Relaxed structures: P-3m1 SrMg2Sb2(10-11) on Cmc21 BaZnF4(110)

2 cells of SrMg2Sb2(10-11) on 2 of BaZnF4(110), with [1-210] along [1-12]; the film is strained by +3.4% and +0.1% in the plane and −0.5% along its normal. The learned potential PET-MAD placed the film on the substrate, for up to three pairs of terminations. DFT then relaxed up to 6 Å on each side of the interface, with the rest of the substrate held and the rest of the film rigid, and the same atoms of each slab alone.

The interface (20 Ba, 80 F, 28 Mg, 28 Sb, 14 Sr and 20 Zn atoms), relaxed in r2SCAN+rVV10:
190
Lattice="5.7647 7.4665 0 -5.7647 7.4665 0 0 0 60.48" pbc="T T F"
F -2.992 10.19 7.78
F 2.773 10.19 7.78
Zn -2.949 8.49 8.5
Zn 2.815 8.49 8.5
F -1.521 7.26 8.61
F 4.244 7.26 8.61
F -4.247 7.115 8.659
F 1.517 7.115 8.659
Ba -2.778 4.802 9.365
Ba 2.987 4.802 9.365
F -0.409 3.62 9.872
F -0.409 11.086 9.872
F -3.112 9.149 10.397
F 2.653 9.149 10.397
Ba -0.003 0.742 10.585
Ba -0.003 8.209 10.585
F 1.37 5.626 11.244
F -1.381 6.074 11.221
F 4.383 6.074 11.221
F 1.37 13.093 11.244
Zn -0.21 4.506 11.668
Zn -0.21 11.973 11.668
F -2.133 3.753 11.989
F -2.133 11.219 11.989
F 0.818 2.929 12.239
F 0.818 10.396 12.239
Zn -3.089 9.569 12.462
Zn 2.676 9.569 12.462
F -1.521 8.436 12.734
F 4.244 8.436 12.734
F -4.288 8.015 12.835
F 1.477 8.015 12.835
Ba -2.902 5.901 13.477
Ba 2.863 5.901 13.477
F -0.246 4.965 13.776
F -0.246 12.431 13.776
F -3.128 10.304 14.402
F 2.636 10.304 14.402
Ba -0.01 1.911 14.674
Ba -0.01 9.377 14.674
F -1.407 7.247 15.301
F 4.358 7.247 15.301
F -4.411 6.859 15.415
F 1.354 6.859 15.415
Zn -0.208 5.725 15.748
Zn -0.208 13.191 15.748
F -2.069 4.879 15.997
F 3.696 4.879 15.997
F 0.813 4.112 16.223
F 0.813 11.578 16.223
Zn -3.091 10.732 16.471
Zn 2.674 10.732 16.471
F -1.528 2.132 16.805
F -1.528 9.598 16.805
F -4.289 9.21 16.919
F 1.475 9.21 16.919
Ba -2.893 7.08 17.546
Ba 2.872 7.08 17.546
F -0.246 6.153 17.818
F -0.246 13.62 17.818
F 2.636 4.026 18.444
F 2.636 11.492 18.444
Ba -0.011 3.099 18.716
Ba -0.01 10.566 18.716
F -1.407 8.435 19.343
F 4.358 8.435 19.343
F -4.411 8.047 19.457
F 1.354 8.047 19.457
Zn -0.208 6.913 19.79
Zn -0.208 14.38 19.79
F -2.069 6.067 20.039
F 3.696 6.067 20.039
F 0.813 5.3 20.264
F 0.813 12.767 20.264
Zn -3.09 4.454 20.513
Zn 2.674 4.454 20.513
F -1.528 3.32 20.847
F -1.528 10.787 20.847
F 1.475 2.932 20.961
F 1.475 10.399 20.961
Ba -2.893 8.268 21.587
Ba 2.872 8.268 21.587
F -0.246 7.342 21.86
F 5.519 7.342 21.86
F -3.128 5.214 22.485
F 2.636 5.214 22.485
Ba 0.033 4.271 22.823
Ba 0.018 11.701 22.767
F 1.275 1.816 23.509
F -1.46 2.185 23.459
F -1.47 9.628 23.498
F 1.303 9.206 23.558
Zn -0.27 0.649 23.71
Zn -0.275 8.099 23.841
F -2.078 7.222 23.952
F 3.718 7.278 24.003
F 0.837 6.534 24.309
F -4.904 6.764 24.517
Zn -2.925 5.575 24.57
Zn 2.763 5.601 24.556
F 1.588 11.606 24.892
F -1.327 12.14 24.851
F -1.317 4.547 25.016
F 1.594 4.108 25.102
Ba -3.223 9.059 25.784
Ba 2.73 9.278 25.767
F -0.544 8.36 26.062
F 2.756 6.479 26.35
F -0.531 1.663 26.381
F -2.943 6.346 26.388
Ba 0.221 5.759 26.826
Ba 0.171 12.894 26.778
F 0.994 10.481 27.204
F -1.643 10.855 27.359
F 1.513 3.058 27.826
F -4.71 7.714 27.892
Zn -0.318 9.268 27.954
F 1.311 8.056 28.14
F -1.068 3.986 28.222
Zn -0.206 2.077 28.28
Mg -2.72 10.981 28.909
Mg -4.242 7.19 29.66
Sb -1.736 8.405 30.046
Sb 1.011 11.956 30.192
Sr -1.407 4.784 30.445
Sr 1.721 8.591 30.431
Sb -0.666 1.378 30.725
Sb 1.976 5.286 30.704
Mg -1.085 13.418 31.427
Mg 1.856 2.574 31.575
Mg -1.353 8.075 32.97
Mg 1.454 11.812 32.969
Sb -1.693 5.31 33.77
Sb 1.211 9.032 33.78
Sr 1.732 5.628 34.041
Sr -1.158 1.865 34.058
Sb -3.489 9.674 34.306
Sb -0.607 13.407 34.306
Mg -3.762 6.891 35.086
Mg -0.88 10.624 35.086
Mg -1.313 4.987 36.594
Mg 1.57 8.721 36.594
Sb -1.587 2.208 37.371
Sb 1.295 5.942 37.371
Sr 1.835 2.546 37.638
Sr 4.717 6.279 37.638
Sb -3.389 6.609 37.908
Sb -0.507 10.342 37.908
Mg -0.779 7.559 38.688
Mg 2.103 11.292 38.688
Mg -1.212 1.923 40.195
Mg 1.67 5.656 40.195
Sb 1.396 2.877 40.973
Sb 4.278 6.61 40.973
Sr -3.829 6.947 41.239
Sr -0.947 10.681 41.239
Sb -0.406 7.277 41.509
Sb 2.476 11.011 41.509
Mg -0.679 4.494 42.289
Mg 2.204 8.227 42.289
Mg 1.771 2.591 43.797
Mg 4.653 6.324 43.797
Sb -4.268 7.279 44.574
Sb -1.386 11.012 44.574
Sr -0.846 7.616 44.841
Sr 2.036 11.349 44.841
Sb -0.305 4.213 45.111
Sb 2.577 7.946 45.111
Mg -0.578 1.43 45.891
Mg 2.304 5.163 45.891
Mg -3.893 6.993 47.398
Mg -1.011 10.726 47.398
Sb -1.285 7.947 48.175
Sb 1.597 11.68 48.175
Sr -0.766 4.564 48.455
Sr 2.116 8.297 48.455
Sb -0.203 1.134 48.714
Sb 2.679 4.867 48.714
Mg -3.343 9.547 49.498
Mg -0.461 13.28 49.498
Mg -0.822 7.585 50.959
Mg 2.06 11.319 50.959
Sb -1.167 4.87 51.851
Sb 1.715 8.603 51.851
Sr -0.669 1.497 51.977
Sr 2.214 5.231 51.977
Sb -3.009 9.281 52.335
Sb -0.126 13.014 52.335
Mg -3.297 6.52 52.649
Mg -0.415 10.254 52.649

The strained slab of P-3m1 SrMg2Sb2(10-11) alone (28 Mg, 28 Sb and 14 Sr atoms), relaxed in r2SCAN+rVV10:
70
Lattice="5.7647 7.4665 0 -5.7647 7.4665 0 0 0 35.84" pbc="T T F"
Mg -4.344 7.404 6.498
Mg -1.462 11.138 6.497
Sb -1.749 8.377 6.805
Sb 1.134 12.11 6.805
Sr -1.211 4.967 7.191
Sr 1.672 8.7 7.191
Sb -0.709 1.59 7.294
Sb 2.173 5.324 7.294
Mg 1.828 2.608 8.198
Mg 4.71 6.341 8.198
Mg -1.415 8.111 9.654
Mg 1.467 11.844 9.654
Sb -1.681 5.334 10.451
Sb 1.202 9.067 10.451
Sr -1.119 1.908 10.702
Sr 1.764 5.641 10.703
Sb -3.476 9.717 10.987
Sb -0.593 13.45 10.987
Mg -3.748 6.934 11.767
Mg -0.866 10.667 11.767
Mg -1.299 5.03 13.275
Mg 1.583 8.764 13.275
Sb -1.573 2.251 14.052
Sb 1.309 5.985 14.052
Sr 1.848 2.589 14.319
Sr 4.731 6.322 14.319
Sb -3.375 6.652 14.589
Sb -0.493 10.385 14.589
Mg -0.766 7.602 15.369
Mg 2.117 11.335 15.369
Mg -1.198 1.966 16.876
Mg 1.684 5.699 16.876
Sb 1.409 2.92 17.653
Sb 4.292 6.653 17.653
Sr -3.816 6.99 17.92
Sr -0.933 10.724 17.92
Sb -0.392 7.32 18.19
Sb 2.49 11.054 18.19
Mg -0.665 4.537 18.97
Mg 2.217 8.271 18.97
Mg 1.784 2.634 20.477
Mg 4.667 6.367 20.477
Sb -4.255 7.322 21.255
Sb -1.372 11.055 21.255
Sr -0.833 7.659 21.521
Sr 2.05 11.392 21.521
Sb -0.292 4.256 21.791
Sb 2.591 7.989 21.791
Mg -0.564 1.473 22.571
Mg 2.318 5.206 22.571
Mg -3.88 7.036 24.079
Mg -0.997 10.769 24.079
Sb -1.272 7.99 24.856
Sb 1.611 11.723 24.856
Sr -0.752 4.606 25.136
Sr 2.13 8.34 25.136
Sb -0.189 1.177 25.395
Sb 2.693 4.91 25.395
Mg -3.329 9.59 26.179
Mg -0.447 13.323 26.179
Mg -0.808 7.628 27.64
Mg 2.074 11.362 27.64
Sb -1.153 4.913 28.532
Sb 1.729 8.646 28.532
Sr -0.655 1.54 28.658
Sr 2.227 5.274 28.658
Sb -2.995 9.324 29.016
Sb -0.113 13.057 29.016
Mg -3.283 6.563 29.33
Mg -0.401 10.296 29.33

The interface (20 Ba, 80 F, 28 Mg, 28 Sb, 14 Sr and 20 Zn atoms), relaxed in r2SCAN+rVV10:
190
Lattice="5.7647 7.4665 0 -5.7647 7.4665 0 0 0 57.6" pbc="T T F"
F -3.13 7.583 6.662
F 2.634 7.583 6.662
Ba 0.085 6.824 6.914
Ba 0.085 14.29 6.914
F -1.368 4.8 7.326
F -1.368 12.267 7.326
F 1.274 4.52 7.436
F 1.274 11.987 7.436
Zn -0.194 3.393 7.98
Zn -0.194 10.86 7.98
F 0.803 1.718 8.107
F 0.803 9.185 8.107
F -1.887 9.861 8.211
F 3.878 9.861 8.211
Zn -3.047 8.323 8.489
Zn 2.718 8.323 8.489
F -1.483 7.144 8.927
F 4.282 7.144 8.927
F -4.296 6.858 9.1
F 1.469 6.858 9.1
Ba -2.896 4.675 9.559
Ba 2.869 4.675 9.559
F -0.172 3.765 9.952
F -0.172 11.232 9.952
F -3.18 9.133 10.511
F 2.584 9.133 10.511
Ba -0.017 0.733 10.829
Ba -0.017 8.199 10.829
F -1.4 6.037 11.438
F 4.364 6.037 11.438
F 1.377 5.623 11.555
F 1.377 13.089 11.555
Zn -0.208 4.536 11.9
Zn -0.208 12.003 11.9
F -2.069 3.69 12.149
F -2.069 11.157 12.149
F 0.813 2.923 12.375
F 0.813 10.39 12.375
Zn -3.09 9.544 12.624
Zn 2.674 9.544 12.624
F -1.528 8.41 12.957
F 4.236 8.41 12.957
F -4.289 8.022 13.071
F 1.475 8.022 13.071
Ba -2.893 5.891 13.698
Ba 2.872 5.891 13.698
F -0.246 4.965 13.97
F -0.246 12.431 13.97
F -3.128 10.304 14.596
F 2.636 10.304 14.596
Ba -0.01 1.911 14.868
Ba -0.01 9.377 14.868
F -1.407 7.247 15.495
F 4.358 7.247 15.495
F -4.411 6.859 15.609
F 1.354 6.859 15.609
Zn -0.208 5.725 15.942
Zn -0.208 13.191 15.942
F -2.069 4.879 16.191
F 3.696 4.879 16.191
F 0.813 4.112 16.417
F 0.813 11.578 16.417
Zn -3.091 10.732 16.665
Zn 2.674 10.732 16.665
F -1.528 2.132 16.999
F -1.528 9.598 16.999
F -4.289 9.21 17.113
F 1.475 9.21 17.113
Ba -2.893 7.08 17.739
Ba 2.872 7.08 17.739
F -0.246 6.153 18.012
F -0.246 13.62 18.012
F 2.636 4.026 18.637
F 2.636 11.492 18.637
Ba -0.011 3.099 18.91
Ba -0.01 10.566 18.91
F -1.407 8.435 19.536
F 4.358 8.435 19.536
F -4.411 8.047 19.65
F 1.354 8.047 19.65
Zn -0.208 6.913 19.984
Zn -0.208 14.38 19.984
F -2.069 6.067 20.233
F 3.696 6.067 20.233
F 0.813 5.3 20.458
F 0.813 12.767 20.458
Zn -3.09 4.454 20.707
Zn 2.674 4.454 20.707
F -1.528 10.763 21.018
F 1.486 2.914 21.147
F -1.451 3.478 21.077
F 1.494 10.42 21.203
Ba 2.837 8.212 21.821
Ba -2.846 8.316 21.776
F 5.472 7.343 22.077
F -0.166 7.227 22.169
F 2.754 5.152 22.567
F -3.308 5.31 22.627
Ba -0.286 12.057 22.925
Ba 0.191 4.367 23.011
F -1.359 2.186 23.437
F -1.183 9.618 23.503
F 1.425 1.954 23.763
F 1.382 9.236 23.762
Zn -0.184 0.734 24.053
Zn -0.053 7.941 24.13
F -2.033 7.363 24.323
F -4.833 6.663 24.411
Zn -3.086 5.764 24.54
F 3.73 7.379 24.525
F 1.141 6.43 24.688
F -1.63 4.551 24.822
F -1.666 12.188 25.137
Ba -2.544 9.781 25.614
Ba 2.919 9.793 25.62
F -0.329 1.565 25.926
Zn 2.847 6.09 25.873
F 1.723 12.135 25.901
F -0.266 8.423 26.103
F 1.936 4.335 26.525
Mg -0.405 1.504 27.826
Mg -3.806 5.131 27.754
Sb -1.163 4.179 28.418
Sb 3.03 7.272 28.423
Sr -0.402 7.567 28.367
Sb -3.758 7.86 28.466
Sr 2.25 3.973 28.833
Sb -0.098 10.941 28.85
Mg 2.528 10.043 29.66
Mg -0.264 13.683 29.663
Mg -0.772 4.435 31.197
Mg -3.536 8.168 31.25
Sb 1.855 3.473 32.02
Sb -0.954 7.191 31.963
Sr 2.419 6.883 32.243
Sr -0.455 10.584 32.204
Sb 2.953 10.262 32.497
Sb 0.071 13.995 32.497
Mg -0.202 1.845 33.277
Mg -3.084 5.579 33.277
Mg 2.247 3.749 34.784
Mg -0.635 7.482 34.784
Sb 1.973 6.528 35.562
Sb -0.909 10.261 35.562
Sr 2.513 9.924 35.828
Sr -0.37 13.657 35.828
Sb 0.171 2.127 36.098
Sb -2.711 5.86 36.098
Mg -0.102 4.91 36.878
Mg -2.984 8.643 36.878
Mg 2.348 6.813 38.386
Mg -0.534 10.547 38.386
Sb 2.074 9.592 39.163
Sb -0.809 13.326 39.163
Sr -0.269 1.789 39.43
Sr -3.152 5.522 39.43
Sb 0.272 5.192 39.7
Sb -2.611 8.925 39.7
Mg 2.881 4.242 40.48
Mg -0.001 7.975 40.48
Mg 2.448 9.878 41.987
Mg -0.434 13.611 41.987
Sb -0.708 1.457 42.764
Sb -3.591 5.191 42.764
Sr -0.169 4.853 43.031
Sr -3.051 8.587 43.031
Sb 3.255 4.523 43.301
Sb 0.372 8.257 43.301
Mg 2.982 7.306 44.081
Mg 0.099 11.04 44.081
Mg -0.333 1.743 45.589
Mg -3.216 5.476 45.589
Sb -0.608 4.522 46.366
Sb -3.49 8.255 46.366
Sr 2.794 4.173 46.646
Sr -0.088 7.906 46.646
Sb 3.357 7.602 46.904
Sb 0.475 11.335 46.904
Mg 3.1 10.389 47.689
Mg 0.217 14.123 47.689
Mg -0.144 4.884 49.149
Mg -3.027 8.617 49.149
Sb 2.393 3.866 50.042
Sb -0.489 7.6 50.042
Sr 2.892 7.239 50.167
Sr 0.009 10.972 50.167
Sb -2.331 3.188 50.526
Sb -5.213 6.921 50.526
Mg 0.263 2.216 50.84
Mg -2.619 5.949 50.84
